Relaxed structures: amorphous SiO2/HfO2 with an oxide layer of 75% Rb and 25% Ba

Each slab has the added oxide between SiO2 below and HfO2 above. Learned potentials melted, quenched and relaxed it. DFT then relaxed only its middle, for up to 12 steps.

A slab (Ba2Hf24O101Rb6Si24), relaxed in r2SCAN:
157
Lattice="10.5 0 0 0 10.5 0 0 0 30" pbc="T T F"
O 1.194 2.421 5.4
O 9.444 0.815 5.759
O 3.773 2.955 5.825
O 1.853 4.984 5.782
O 1.628 7.661 5.877
O 5.391 8.342 6.033
Si 2.246 3.444 6.117
O 3.962 6.274 6.104
O 7.312 9.922 6.058
O 5.031 0.62 6.173
Si 0.433 1.247 6.221
O 1.341 10.381 6.178
O 9.752 8.802 6.348
Si 2.404 6.354 6.472
O 6.418 5.698 6.604
Si 0.856 8.887 6.616
Si 5.823 9.786 6.647
Si 8.786 10.09 6.611
Si 4.861 2.137 6.732
O 6.269 3.005 6.744
Si 5.295 6.881 6.747
Si 6.443 4.4 7.596
O 0.125 1.775 7.725
O 2.088 3.343 7.716
O 2.34 6.485 8.101
O 1.108 8.76 8.213
O 8.699 10.322 8.226
O 4.353 1.982 8.283
O 5.27 7.155 8.349
O 5.719 9.681 8.276
O 5.158 4.375 8.592
O 7.704 4.504 8.627
Si 0.986 2.712 8.705
Si 1.553 7.498 9.115
Si 5.941 8.342 9.204
Si 4.581 3.097 9.413
O 0.121 3.906 9.352
O 7.524 8.289 9.523
O 0.33 6.593 9.694
Si 8.421 9.729 9.703
O 1.434 1.786 9.937
O 3.263 3.708 10.099
O 7.267 0.288 10.251
Si 7.793 4.381 10.284
Si 0.165 5.141 10.358
O 2.308 8.07 10.432
O 5.487 2.356 10.542
O 5.131 8.47 10.594
O 9.634 9.462 10.63
O 7.998 2.826 10.682
O 9.124 5.13 10.917
Si 6.905 1.655 10.97
O 6.512 5.011 11.093
O 2.56 0.087 11.47
Si 1.615 1.402 11.478
O 1.371 4.936 11.466
Si 2.773 4.062 11.587
Si 2.265 9.019 11.74
Rb 8.597 7.475 12.14
Si 5.128 8.325 12.19
O 0.253 1.073 12.285
O 2.345 2.644 12.283
O 4.004 4.796 12.32
Si 5.612 5.219 12.491
O 6.9 1.337 12.556
O 0.895 8.938 12.636
O 5.56 6.852 12.661
O 3.567 8.572 12.672
O 6.206 9.301 12.887
Si 10.421 10.236 13.192
O 8.776 10.004 13.253
Si 7.181 0 13.48
O 6.273 4.616 13.78
Rb 8.285 2.926 14.42
O 0.466 10.439 14.67
O 6.91 0.361 14.974
Ba 2.639 9.091 15.432
Rb 1.375 2.349 15.854
Ba 6.064 5.654 16.311
Rb 8.942 9.714 16.326
Rb 5.166 1.841 16.574
Rb 0.153 5.918 16.614
O 7.774 3.858 16.934
O 2.769 0.387 17.004
O 7.979 7.251 17.005
O 2.768 7.364 17.135
O 3.24 3.836 17.287
O 9.023 1.863 18.837
O 1.177 2.141 18.781
O 9.231 5.531 18.795
O 1.12 9.069 18.797
Hf 2.325 0.337 18.889
Hf 7.98 3.77 18.857
O 6.624 5.554 18.867
Hf 7.985 7.296 18.934
O 6.511 9.118 18.919
O 6.527 2.059 18.963
Hf 2.583 3.669 19.047
O 1.572 5.568 19.042
Hf 2.5 7.514 19.043
O 8.984 9.224 18.955
Hf 7.812 0.33 19.472
O 3.664 1.729 19.526
O 3.589 9.39 19.576
O 4.255 7.031 19.959
O 4.197 4.078 20.22
Hf 10.42 2.076 20.448
Hf 0.024 5.53 20.424
Hf 5.295 8.88 20.421
Hf 5.293 2.266 20.486
O 9.345 3.793 20.534
Hf 5.501 5.564 20.508
O 9.377 7.29 20.544
Hf 10.408 9.069 20.471
O 1.255 0.334 20.848
O 6.262 0.32 20.91
O 9.159 0.344 20.917
O 1.332 3.745 20.94
O 6.647 3.823 20.932
O 6.63 7.321 20.929
O 1.365 7.412 20.913
O 0.149 2.076 22.587
O 5.399 2.075 22.588
O 0.148 5.578 22.585
O 5.398 5.578 22.587
O 0.148 9.078 22.585
O 5.398 9.075 22.586
O 2.677 2.069 22.783
O 7.927 2.071 22.784
O 2.677 5.568 22.782
O 7.927 5.568 22.785
O 2.676 9.069 22.782
O 7.926 9.069 22.782
Hf 1.563 0.319 23.071
Hf 6.813 0.319 23.07
Hf 1.564 3.819 23.071
Hf 6.814 3.821 23.072
Hf 1.564 7.319 23.069
Hf 6.814 7.319 23.071
Hf 4.149 2.068 24.173
Hf 9.4 2.07 24.172
Hf 4.149 5.569 24.172
Hf 9.4 5.569 24.171
Hf 4.15 9.068 24.171
Hf 9.4 9.069 24.171
O 0.195 0.324 24.544
O 5.445 0.321 24.543
O 0.195 3.824 24.541
O 5.444 3.823 24.544
O 0.195 7.324 24.541
O 5.445 7.324 24.544
O 3.005 0.318 24.597
O 8.255 0.319 24.595
O 3.004 3.818 24.597
O 8.254 3.819 24.599
O 3.004 7.318 24.595
O 8.255 7.319 24.596

A slab (Ba2Hf24O101Rb6Si24), relaxed in r2SCAN:
157
Lattice="10.5 0 0 0 10.5 0 0 0 30" pbc="T T F"
O 4.05 3.231 5.46
O 6.595 4.036 5.532
O 1.349 4.02 5.712
O 7.47 6.649 5.723
O 6.12 1.372 5.869
O 3.249 5.728 5.942
O 5.039 7.69 5.878
Si 5.555 2.891 6.044
O 9.084 4.483 6.131
O 6.96 9.418 6.079
Si 2.902 4.169 6.192
Si 7.578 5.099 6.297
Si 6.583 7.89 6.359
O 8.576 0.774 6.551
Si 0.034 3.964 6.697
Si 3.808 7.034 6.707
Si 7.029 0.372 6.805
O 2.605 8.134 6.816
O 0.534 10.145 7.048
O 0.008 2.388 7.084
Si 9.966 0.881 7.361
O 5.448 2.96 7.651
Si 1.488 8.949 7.702
O 2.979 3.756 7.784
O 6.995 5.216 7.832
O 0.316 5.029 7.888
O 6.71 7.757 7.983
O 4.504 6.445 8.081
O 0.514 7.755 8.258
O 6.599 0.377 8.43
Si 4.164 3.02 8.608
Si 6.077 6.374 8.55
O 2.411 9.719 8.788
O 9.461 0.794 8.891
Si 0.559 6.25 8.899
O 3.743 1.508 9.016
O 2.013 5.886 9.538
Si 2.706 0.461 9.758
O 4.245 4.275 9.763
O 1.374 1.358 10.05
Si 6.76 10.418 9.997
O 9.996 6.237 10.117
O 6.243 6.252 10.123
Si 10.266 1.16 10.251
Si 3.413 5.701 10.317
O 8.015 9.457 10.347
O 7.37 3.907 10.435
O 3.848 7.348 10.474
O 5.495 9.53 10.556
O 9.578 2.548 10.675
O 7.034 1.338 10.796
O 3.158 10.126 11.08
Si 8.013 2.629 11.212
Si 6.903 5.237 11.206
Si 4.17 8.79 11.202
O 10.098 0.087 11.433
Si 9.612 6.58 11.656
Si 8.828 9.573 11.77
O 3.225 5.202 11.858
O 8.118 6.024 11.908
O 9.599 8.152 11.979
O 5.831 4.969 12.35
Rb 1.201 3.215 12.662
O 0.103 5.88 12.714
O 8.087 2.834 12.767
O 4.175 8.455 12.79
Si 4.353 4.833 13.02
O 7.996 10.057 13.018
O 4.163 3.401 13.668
O 1.982 7.2 13.877
Ba 6.418 1.708 13.971
O 4.309 6.109 14.057
Si 3.553 7.584 14.106
Rb 6.875 7.645 14.057
Si 0.689 6.266 14.221
O 0.93 4.806 14.913
Rb 10.121 10.307 14.941
O 10.186 7.15 15.106
O 3.844 8.408 15.409
Rb 3.703 0.597 15.789
O 9.455 2.483 16.235
Rb 4.007 4.48 16.336
O 7.327 6.281 16.272
O 8.293 8.878 16.326
O 6.626 0.624 16.516
O 6.661 3.508 16.564
Hf 0.4 3.937 16.689
O 1.675 2.365 16.846
Hf 9.113 7.14 16.841
Hf 7.865 2.124 17.28
O 9.384 5.136 17.437
O 1.667 5.452 17.532
Hf 7.141 9.646 17.721
Hf 7.218 5.038 17.786
Rb 2.356 8.417 18.02
O 3.411 0.46 18.396
O 10.244 7.806 18.437
O 8.381 0.436 18.515
O 7.754 7.152 18.657
Hf 2.029 1.786 18.776
O 8.102 3.404 18.784
O 3.217 3.518 18.791
O 5.628 4.877 19.029
O 0.539 3.357 19.099
O 5.699 9.484 19.063
O 0.688 0.419 19.397
Hf 1.847 4.968 19.38
O 5.656 1.894 19.986
Hf 9.299 7.166 20.049
Hf 4.423 0.199 20.13
Hf 9.488 0.266 20.233
Hf 4.648 3.526 20.204
Hf 9.403 3.89 20.24
Ba 5.423 7.201 20.158
O 0.192 5.625 20.284
O 3.094 1.907 20.699
O 3.31 5.403 20.674
O 8.203 5.473 20.687
O 8.621 8.989 20.685
O 3.407 9.084 20.726
O 8.796 2.018 20.788
O 4.46 0.246 22.363
O 9.709 0.247 22.357
O 4.458 3.742 22.364
O 9.707 3.744 22.359
O 4.455 7.24 22.358
O 9.705 7.242 22.352
O 1.924 7.243 22.547
O 7.175 7.242 22.546
O 1.93 0.245 22.557
O 7.177 0.241 22.554
O 1.928 3.743 22.558
O 7.177 3.74 22.557
Hf 3.044 1.995 22.848
Hf 8.293 1.992 22.841
Hf 3.041 5.495 22.842
Hf 8.291 5.492 22.836
Hf 3.041 8.992 22.839
Hf 8.291 8.992 22.834
Hf 0.455 0.242 23.945
Hf 5.706 0.239 23.948
Hf 0.453 3.743 23.947
Hf 5.705 3.741 23.949
Hf 0.452 7.242 23.939
Hf 5.704 7.24 23.942
O 4.407 1.995 24.328
O 9.656 1.995 24.319
O 4.406 5.495 24.319
O 9.654 5.498 24.315
O 4.407 8.991 24.314
O 9.656 8.993 24.309
O 1.598 1.993 24.372
O 6.85 1.989 24.368
O 1.597 5.495 24.366
O 6.849 5.493 24.363
O 1.599 8.99 24.364
O 6.851 8.988 24.364

A slab (Ba2Hf24O101Rb6Si24), relaxed in r2SCAN:
157
Lattice="10.5 0 0 0 10.5 0 0 0 29" pbc="T T F"
O 5.556 5.339 5.052
O 2.915 6.08 5.079
O 3.831 10.454 5.091
O 4.749 7.971 5.172
O 6.627 9.704 5.195
O 1.243 9.675 5.326
O 7.293 3.114 5.604
Si 4.431 6.442 5.557
O 9.223 9.119 5.594
Si 5.069 9.499 5.631
O 1.045 4.351 5.712
O 0.517 7.113 5.711
Si 2.395 0.167 5.889
O 1.891 1.73 5.944
O 9.864 2.401 6.015
Si 1.555 5.878 5.968
Si 6.113 4.17 6.05
Si 0.204 8.68 6.102
Si 7.862 9.688 6.272
Si 0.844 2.901 6.449
O 4.822 3.277 6.522
Si 8.362 2.306 6.581
O 8.015 0.734 6.76
O 4.457 6.346 7.171
O 5.171 9.845 7.23
O 6.718 4.893 7.389
O 2.683 10.059 7.376
O 1.917 5.953 7.549
O 7.599 8.615 7.487
O 0.293 8.938 7.709
Si 4.509 2.993 8.102
O 8.348 3.036 8.052
O 0.941 3.118 8.062
Si 3.371 5.82 8.234
Si 4.021 10.445 8.211
O 3.85 1.557 8.301
Si 7.117 3.914 8.633
O 3.652 4.265 8.651
Rb 9.845 6.087 8.858
O 5.862 2.961 8.976
Si 7.702 8.705 9.169
Si 0.277 9.329 9.251
O 3.438 6.857 9.444
O 0.52 0.381 9.537
Si 1.577 3.553 9.487
O 3.833 9.539 9.532
O 7.242 7.279 9.736
O 9.277 8.85 9.688
O 6.91 9.964 9.776
O 7.615 4.745 9.882
O 1.393 8.393 9.925
O 1.346 4.924 10.114
Si 3.034 8.254 10.222
O 2.131 2.307 10.296
Si 7.013 6.038 10.817
Si 1.026 1.196 10.887
O 10.266 2.205 11.204
Si 6.658 0.078 11.307
O 5.557 5.742 11.256
O 5.227 0.702 11.486
O 7.792 1.282 11.492
O 3.215 8.15 11.773
O 8.203 6.126 11.938
O 1.581 0.303 12.023
Si 8.993 2.1 12.201
Rb 5.532 3.283 12.155
O 6.951 9.322 12.335
Rb 0.041 8.172 12.414
Rb 2.909 5.595 12.531
O 8.483 3.57 12.649
Si 8.856 5.155 13.136
Ba 3.77 10.125 13.245
O 10.373 5.534 13.33
O 9.439 1.297 13.525
Si 6.993 9.306 14.007
O 8.634 9.372 14.3
O 6.246 0.133 14.494
O 7.979 5.321 14.503
O 6.459 7.902 14.63
Si 9.574 0.156 14.664
O 0.575 10.064 14.77
O 5.269 4.685 14.902
Ba 6.881 2.472 15.45
Hf 6.379 6.057 15.564
Rb 9.862 7.234 15.685
O 3.258 0.761 16.009
O 9.033 0.858 16.003
O 2.839 8.259 16.098
Hf 1.873 9.92 16.312
Rb 3.163 4.163 16.604
O 7.43 5.384 17.225
O 5.115 6.503 17.331
O 5.343 2.464 17.531
O 0.208 9.853 17.571
O 10.363 5.726 17.683
O 5.289 9.546 17.735
O 10.477 2.77 17.821
Hf 4.197 0.881 17.872
Hf 3.908 8.015 17.888
Hf 9.376 0.997 17.992
O 7.941 2.551 17.968
Hf 8.989 4.34 18.179
O 2.744 9.847 18.28
O 2.731 1.889 18.659
O 2.205 7.556 18.892
O 7.929 0.127 18.963
O 2.189 4.575 19.131
Hf 6.308 6.06 19.11
O 7.451 7.677 19.108
Hf 6.296 2.803 19.307
Hf 0.92 6.076 19.31
Hf 1.265 2.861 19.388
Hf 1.042 9.381 19.371
Hf 6.513 9.369 19.368
O 7.586 4.498 19.61
O 0.083 0.811 19.746
O 5.25 0.905 19.744
O 5.093 4.347 19.729
O 4.929 7.783 19.747
O 10.344 7.879 19.839
O 10.193 4.361 19.878
O 0.989 2.596 21.446
O 6.239 2.596 21.444
O 0.991 6.096 21.448
O 6.24 6.098 21.446
O 6.241 9.594 21.447
O 0.993 9.591 21.45
O 3.713 2.604 21.64
O 8.962 2.595 21.638
O 3.711 6.107 21.642
O 8.963 6.099 21.642
O 3.713 9.602 21.641
O 8.965 9.596 21.641
Hf 10.079 0.847 21.928
Hf 4.828 0.852 21.927
Hf 10.078 4.348 21.928
Hf 4.828 4.355 21.928
Hf 10.082 7.848 21.933
Hf 4.83 7.853 21.93
Hf 2.242 2.603 23.03
Hf 7.49 2.595 23.028
Hf 2.242 6.103 23.034
Hf 7.493 6.097 23.031
Hf 2.245 9.6 23.035
Hf 7.494 9.596 23.031
O 0.947 0.852 23.403
O 6.195 0.85 23.402
O 0.946 4.353 23.404
O 6.196 4.351 23.402
O 0.951 7.847 23.409
O 6.201 7.848 23.404
O 8.638 0.846 23.453
O 3.389 0.854 23.452
O 8.638 4.345 23.451
O 3.389 4.354 23.454
O 8.643 7.848 23.459
O 3.394 7.855 23.461

A slab (Ba2Hf24O101Rb6Si24), relaxed in r2SCAN:
157
Lattice="10.5 0 0 0 10.5 0 0 0 29" pbc="T T F"
O 7.792 6.409 5.054
O 9.318 0.576 5.167
O 4.4 3.028 5.244
O 6.5 4.325 5.207
O 5.131 6.697 5.162
O 0.735 9.336 5.191
O 9.634 3.344 5.337
O 1.735 3.892 5.429
O 7.236 1.981 5.492
O 10.344 5.91 5.545
O 2.828 7.731 5.451
Si 6.416 5.857 5.628
Si 8.843 1.992 5.827
Si 5.953 2.95 5.808
O 9.013 8.357 5.807
Si 0.259 4.372 5.948
Si 9.833 9.723 5.903
Si 9.035 6.769 6.009
Si 2.049 9.017 6.049
Si 3.193 3.701 6.157
O 2.794 10.474 6.156
Si 3.943 6.858 6.264
O 3.531 5.275 6.638
O 3.059 2.506 7.279
O 6.294 5.914 7.258
O 9.304 1.963 7.396
O 5.747 2.725 7.397
Si 2.815 0.906 7.509
O 4.352 7.884 7.5
O 1.593 8.544 7.531
O 9.842 10.011 7.504
O 0.318 4.396 7.575
O 8.743 6.346 7.582
Si 10.226 0.905 8.23
O 1.346 0.961 8.2
O 3.918 0.04 8.394
Si 7.461 5.685 8.36
O 7.516 4.09 8.677
Si 4.34 8.969 8.677
Si 6.331 3.005 8.865
O 1.439 6.399 8.948
Si 0.447 5.12 9.101
Si 1.691 7.991 9.064
O 5.822 8.994 9.324
O 6.787 6.465 9.574
O 6.884 1.736 9.69
O 5.078 3.648 9.662
O 3.18 8.38 9.652
O 9.795 0.956 9.756
O 9.624 5.749 9.996
O 1.127 4.009 10.053
O 0.694 8.681 10.123
Si 6.648 7.952 10.237
O 8.234 8.151 10.556
Si 8.976 6.769 11.14
Si 4.809 3.61 11.249
Si 9.952 1.105 11.348
Si 6.94 1.412 11.317
Rb 3.611 0.169 11.515
O 3.261 3.128 11.472
Si 1.587 3.473 11.551
O 5.794 7.632 11.574
O 0.781 1.999 11.687
O 8.507 1.713 11.848
Si 0.572 8.755 11.783
O 6.447 10.498 11.764
O 5.856 2.547 11.933
O 5.188 5.046 11.884
O 10.171 10.138 12.04
O 7.818 6.033 12.084
O 10.093 7.436 12.129
Si 6.166 6.253 12.399
O 1.905 8.745 12.608
O 1.352 4.369 12.796
Rb 7.697 9.12 13.615
O 5.844 6.549 13.909
Rb 3.88 4.182 14.471
Ba 3.724 8.344 14.705
Rb 0.313 5.731 14.767
Rb 0.737 1.807 15.236
Rb 6.903 1.797 15.465
O 5.752 9.399 15.759
Ba 7.317 5.992 15.902
O 2.136 9.773 15.899
O 9.019 3.966 16.049
O 1.991 4.261 16.226
O 5.745 4.199 16.4
Hf 5.863 9.067 17.649
Hf 1.893 9.347 17.732
O 5.54 6.918 17.764
O 0.373 7.904 17.845
O 7.724 7.896 17.777
O 0.103 10.474 17.843
O 0.411 2.547 17.863
Hf 9.149 3.687 17.939
O 3.772 8.565 17.871
O 7.612 10.363 17.864
O 7.348 2.542 17.979
O 3.881 3.018 18.146
Hf 1.963 3.954 18.071
Hf 5.799 3.951 18.304
O 7.703 5.064 18.455
Hf 9.175 9.194 18.454
O 0.072 5.011 18.62
O 5.364 0.28 18.888
O 2.498 5.742 18.881
O 2.3 0.335 19.066
Hf 4.039 7.002 19.299
Hf 7.338 1.185 19.442
Hf 7.117 6.709 19.4
Hf 0.366 1.302 19.457
Hf 3.881 1.52 19.5
Hf 0.633 6.712 19.454
O 5.421 5.443 19.69
O 9.124 0.031 19.935
O 9.149 2.577 19.861
O 9.178 7.649 19.898
O 2.159 8.024 19.926
O 5.717 2.575 19.98
O 2.033 2.687 19.964
O 5.72 8.16 19.957
O 0.399 1.506 21.584
O 3.897 1.507 21.584
O 7.398 1.507 21.585
O 0.399 6.757 21.576
O 3.9 6.758 21.576
O 7.401 6.758 21.577
O 0.4 4.033 21.774
O 3.896 4.032 21.771
O 7.398 4.034 21.773
O 0.399 9.284 21.773
O 3.904 9.286 21.773
O 7.402 9.287 21.77
Hf 2.147 2.915 22.066
Hf 5.647 2.918 22.063
Hf 9.148 2.918 22.065
Hf 2.151 8.17 22.056
Hf 5.652 8.17 22.057
Hf 9.15 8.169 22.059
Hf 0.4 0.253 23.167
Hf 3.902 0.253 23.166
Hf 7.401 0.254 23.167
Hf 0.401 5.505 23.161
Hf 3.898 5.506 23.159
Hf 7.399 5.506 23.161
O 2.147 1.546 23.542
O 9.151 1.548 23.539
O 5.645 1.55 23.539
O 2.148 6.798 23.529
O 5.649 6.801 23.531
O 9.152 6.799 23.533
O 2.15 4.356 23.591
O 5.647 4.36 23.585
O 9.148 4.358 23.588
O 2.152 9.604 23.586
O 5.654 9.606 23.588
O 9.148 9.605 23.591

A slab (Ba2Hf24O101Rb6Si24), relaxed in r2SCAN:
157
Lattice="10.5 0 0 0 10.5 0 0 0 29" pbc="T T F"
O 3.676 7.601 5.176
O 3.082 10.198 5.309
O 5.307 5.463 5.391
O 2.122 2.226 5.472
O 2.661 4.949 5.466
O 0.123 4.007 5.667
O 5.762 9.239 5.682
Si 3.829 6.07 5.773
O 0.396 0.261 5.9
O 7.866 4.524 5.924
O 7.292 7.121 5.916
Si 4.127 9.036 5.855
Si 1.979 0.696 6.048
O 8.884 2.026 6.025
Si 1.704 3.715 6.029
O 8.358 9.813 5.979
Si 9.169 3.607 6.35
Si 6.698 5.622 6.272
Si 7.172 8.71 6.348
Si 9.377 0.523 6.478
O 3.804 6.419 7.355
O 4.008 9.13 7.471
O 2.336 0.606 7.643
O 1.901 3.538 7.631
Rb 1.255 7.835 7.645
O 6.119 5.39 7.823
O 9.402 3.874 7.935
O 7.287 8.563 7.982
O 9.405 0.626 8.105
O 8.967 6.445 8.218
Si 4.685 5.792 8.547
Si 3.455 10.267 8.467
Si 9.754 5.168 8.839
O 0.86 5.498 8.892
Si 8.414 7.812 8.893
O 4.608 0.813 8.989
Si 2.195 4.004 9.207
O 9.621 8.838 9.243
O 3.505 5.044 9.334
O 5.088 7.026 9.562
Si 9.374 10.453 9.551
O 3.283 2.764 9.717
O 2.74 9.557 9.727
O 7.892 0.25 10.075
O 7.592 7.474 10.24
Si 4.248 1.693 10.297
O 9.076 4.879 10.286
O 10.478 0.533 10.515
O 1.222 3.681 10.484
Si 6.028 7.704 10.704
O 5.849 1.841 10.798
O 5.955 9.343 10.909
Si 6.68 0.27 11.098
Si 3.006 9.725 11.392
O 3.674 0.753 11.489
Rb 2.172 6.472 11.549
O 5.96 4.103 11.821
Si 8.929 4.382 11.82
O 8.18 2.946 11.98
O 3.776 8.506 11.971
Si 0.31 0.419 12.138
Si 1.217 3.455 12.116
O 5.879 6.835 12.066
O 1.586 9.867 12.157
Si 6.604 2.572 12.338
O 0.954 1.891 12.492
O 10.371 4.332 12.534
O 6.907 0.841 12.567
Si 6.392 5.422 12.655
O 8.041 5.479 12.652
O 2.474 3.993 12.891
O 9.737 10.389 13.121
O 5.991 2.677 13.864
O 5.923 5.306 14.204
Rb 5.762 9.105 14.209
Ba 2.837 2.062 14.69
Si 5.952 3.837 15.062
Rb 1.124 9.263 15.081
Rb 8.481 1.008 15.282
Rb 3.126 6.106 15.323
Ba 8.528 6.25 15.542
O 4.517 3.701 15.784
O 7.335 3.793 15.843
O 7.806 8.557 15.838
O 3.751 8.821 15.8
O 1.097 2.878 16.043
O 9.324 4.861 17.606
O 2.043 7.434 17.579
O 9.527 7.489 17.628
O 5.815 7.615 17.594
O 5.848 10.136 17.607
O 9.209 2.332 17.651
O 2.419 4.615 17.726
Hf 4.097 8.81 17.683
O 2.17 10.054 17.712
O 9.433 10.053 17.727
O 5.905 2.394 17.756
Hf 0.458 3.519 17.761
O 5.921 4.962 17.799
Hf 7.565 8.794 17.772
Hf 4.29 3.732 17.973
Hf 7.585 3.533 18.075
Hf 0.555 8.69 18.258
O 3.784 2.068 18.945
O 0.76 2.014 19.064
Hf 5.858 0.892 19.175
Hf 9.313 0.937 19.192
Hf 2.297 6.127 19.196
Hf 5.823 6.355 19.237
Hf 2.337 0.754 19.296
Hf 9.357 6.159 19.251
O 3.983 7.315 19.264
O 7.637 7.34 19.316
O 7.593 2.077 19.534
O 0.561 4.786 19.612
O 4.119 10.088 19.648
O 7.572 10.09 19.602
O 4.139 4.813 19.699
O 7.678 4.808 19.7
O 0.587 7.325 19.702
O 0.552 10.067 19.776
O 5.845 0.715 21.348
O 2.345 0.712 21.354
O 9.335 0.714 21.351
O 2.346 5.964 21.358
O 5.849 5.966 21.36
O 9.338 5.965 21.362
O 2.349 3.435 21.547
O 2.348 8.685 21.55
O 9.347 8.684 21.55
O 5.846 3.438 21.552
O 9.344 3.438 21.55
O 5.85 8.684 21.553
Hf 0.597 4.551 21.839
Hf 4.098 4.551 21.841
Hf 7.595 4.554 21.844
Hf 0.596 9.799 21.835
Hf 4.1 9.799 21.834
Hf 7.597 9.8 21.834
Hf 2.347 1.962 22.937
Hf 5.845 1.96 22.937
Hf 9.343 1.964 22.936
Hf 2.348 7.214 22.942
Hf 5.849 7.213 22.947
Hf 9.346 7.215 22.946
O 0.589 0.667 23.307
O 4.099 0.664 23.307
O 7.592 0.667 23.308
O 0.598 5.917 23.314
O 4.097 5.917 23.316
O 7.594 5.918 23.324
O 0.598 3.108 23.359
O 4.094 3.107 23.366
O 7.595 3.109 23.366
O 0.597 8.36 23.364
O 4.098 8.359 23.364
O 7.6 8.362 23.368

A slab (Ba2Hf24O101Rb6Si24), relaxed in r2SCAN:
157
Lattice="10.5 0 0 0 10.5 0 0 0 30" pbc="T T F"
O 2.317 4.683 5.425
O 4.77 3.497 5.619
O 10.159 4.002 5.588
O 4.715 6.122 5.696
O 7.372 3.883 5.978
Si 3.841 4.795 6.018
O 1.594 2.268 6.199
Si 1.159 3.825 6.214
O 6.919 7.622 6.23
O 6.469 1.469 6.451
Si 6.066 3.047 6.502
Si 8.874 3.632 6.539
O 2.811 0.039 6.572
O 8.157 9.908 6.572
Si 5.41 7.195 6.706
O 8.982 2.022 6.833
O 4.389 8.449 6.774
O 9.612 7.793 6.986
Si 7.846 0.887 7.128
Si 8.081 8.376 7.114
Si 2.26 1.358 7.348
Si 3.17 9.232 7.465
O 3.602 4.779 7.617
O 1.856 8.238 7.632
O 1.033 4.197 7.801
O 8.996 4.578 7.862
O 5.712 3.369 8.074
Si 0.318 7.854 8.107
O 3.384 2.216 8.16
O 5.585 6.609 8.221
O 1.217 0.791 8.451
Si 4.162 3.597 8.559
O 7.768 0.681 8.714
Si 10.361 4.846 8.715
O 7.567 8.204 8.673
O 3.718 9.927 8.841
O 0.245 6.421 8.881
O 10.392 9.069 9.083
Si 6.405 7.359 9.378
Si 0.462 0.143 9.705
Si 7.24 1.311 10.142
O 7.988 2.773 10.098
O 4.082 3.883 10.114
O 10.296 4.116 10.134
O 5.604 8.531 10.102
Si 4.061 8.984 10.222
O 10.081 1.411 10.264
O 5.649 1.737 10.4
O 7.038 6.333 10.447
O 3.332 7.502 10.58
Si 9.458 2.855 10.739
Si 5.035 3.037 11.139
O 1.27 10.346 11.086
O 7.651 0.342 11.324
Rb 8.908 8.408 11.391
O 3.985 9.907 11.511
O 6.241 4.005 11.559
Si 6.528 5.554 11.797
Si 3.567 6.655 12.019
O 2.76 5.222 12.215
O 5.166 6.318 12.239
O 9.273 3.217 12.309
O 1.669 2.359 12.404
O 4.153 2.851 12.468
Si 1.255 0.721 12.559
O 7.788 5.552 12.804
Si 2.733 3.597 12.917
O 3.248 7.866 13.113
Si 3.756 9.519 13.086
O 10.358 0.514 13.298
O 2.407 10.418 13.443
Si 8.682 4.268 13.479
Ba 7.785 0.856 13.689
O 4.967 9.832 14.034
O 9.804 4.997 14.336
O 7.758 3.306 14.394
Rb 0.543 7.625 14.356
O 2.666 3.811 14.468
Rb 0.485 2.631 15.396
Rb 5.072 2.994 15.533
Rb 3.399 6.269 16.213
Rb 3.22 10.239 16.262
Ba 8.364 5.09 16.608
O 1.152 8.464 16.732
O 5.904 5.083 16.833
O 9.848 6.299 18.393
O 9.99 3.256 18.519
O 10.055 10.423 18.515
O 4.75 3.078 18.554
O 1.977 3.246 18.637
O 7.257 3.183 18.601
O 7.218 6.818 18.646
O 4.696 6.942 18.587
Hf 0.838 8.628 18.6
O 4.791 10.245 18.579
O 1.919 6.633 18.714
O 7.258 10.248 18.68
O 2.04 10.41 18.652
Hf 5.882 5.011 18.777
Hf 0.687 1.541 19.105
Hf 5.97 1.48 19.107
Hf 0.706 4.952 19.121
Hf 5.971 8.512 19.113
O 9.753 8.42 20.029
Hf 3.396 3.237 20.131
Hf 8.646 6.69 20.09
Hf 3.342 6.791 20.146
Hf 8.698 10.201 20.097
Hf 8.585 3.265 20.156
O 4.443 5.005 20.237
Hf 3.388 10.24 20.181
O 4.54 1.477 20.5
O 9.763 1.52 20.478
O 9.801 4.946 20.541
O 7.254 4.973 20.526
O 2.04 8.549 20.502
O 4.568 8.542 20.528
O 2.01 1.521 20.641
O 7.264 1.519 20.636
O 7.299 8.499 20.642
O 2.014 4.959 20.67
O 3.173 3.249 22.287
O 8.424 3.246 22.29
O 8.421 6.745 22.289
O 3.168 6.757 22.285
O 3.175 10.248 22.283
O 8.426 10.241 22.291
O 0.648 3.249 22.479
O 5.9 3.248 22.484
O 0.644 6.75 22.479
O 5.895 6.748 22.481
O 0.649 10.248 22.478
O 5.9 10.247 22.483
Hf 1.765 1.499 22.768
Hf 7.015 1.497 22.776
Hf 1.762 5.001 22.769
Hf 7.012 5 22.775
Hf 1.764 8.499 22.767
Hf 7.014 8.497 22.774
Hf 4.428 3.247 23.871
Hf 9.68 3.246 23.872
Hf 4.425 6.749 23.869
Hf 9.678 6.747 23.871
Hf 4.428 10.246 23.868
Hf 9.683 10.245 23.87
O 3.136 1.5 24.24
O 8.389 1.499 24.246
O 3.133 5.003 24.24
O 8.386 5 24.245
O 3.135 8.504 24.241
O 8.386 8.497 24.247
O 0.329 1.496 24.291
O 5.577 1.497 24.297
O 0.327 4.998 24.294
O 5.574 4.998 24.297
O 0.329 8.498 24.294
O 5.576 8.495 24.297
